Relaxed crystal structures

CsTlO2 (P63/mmc), relaxed in r2SCANh:
{"group": "P6_3/mmc", "cell": {"a": 3.532, "c": 13.34}, "sites": [["Cs", "2c", "1/3", "2/3", 0.25], ["Tl", "2a", 0, 0, 0], ["O", "4f", "1/3", "2/3", 0.5852]]}

CsNaO2 (P63/mmc), relaxed in r2SCANh:
{"group": "P6_3/mmc", "cell": {"a": 3.902, "c": 11.174}, "sites": [["Cs", "2a", 0, 0, 0], ["Na", "2c", "1/3", "2/3", 0.25], ["O", "4f", "1/3", "2/3", 0.6824]]}

BiInO2 (P63/mmc), relaxed in r2SCANh:
{"group": "P6_3/mmc", "cell": {"a": 3.336, "c": 13.777}, "sites": [["Bi", "2c", "1/3", "2/3", 0.25], ["In", "2a", 0, 0, 0], ["O", "4f", "1/3", "2/3", 0.0779]]}

YCuO2 (P63/mmc), relaxed in r2SCANh:
{"group": "P6_3/mmc", "cell": {"a": 3.525, "c": 11.331}, "sites": [["Y", "2a", 0, 0, 0], ["Cu", "2c", "1/3", "2/3", 0.25], ["O", "4f", "1/3", "2/3", 0.0905]]}

RbScO2 (P63/mmc), relaxed in r2SCANh:
{"group": "P6_3/mmc", "cell": {"a": 3.243, "c": 12.773}, "sites": [["Rb", "2c", "1/3", "2/3", 0.25], ["Sc", "2a", 0, 0, 0], ["O", "4f", "1/3", "2/3", 0.5839]]}

CsLaO2 (P63/mmc), relaxed in r2SCANh:
{"group": "P6_3/mmc", "cell": {"a": 3.763, "c": 13.738}, "sites": [["Cs", "2c", "1/3", "2/3", 0.25], ["La", "2a", 0, 0, 0], ["O", "4f", "1/3", "2/3", 0.5857]]}

NaLiO2 (P63/mmc), relaxed in r2SCANh:
{"group": "P6_3/mmc", "cell": {"a": 3.263, "c": 8.628}, "sites": [["Na", "2a", 0, 0, 0], ["Li", "2c", "1/3", "2/3", 0.25], ["O", "4f", "1/3", "2/3", 0.6631]]}
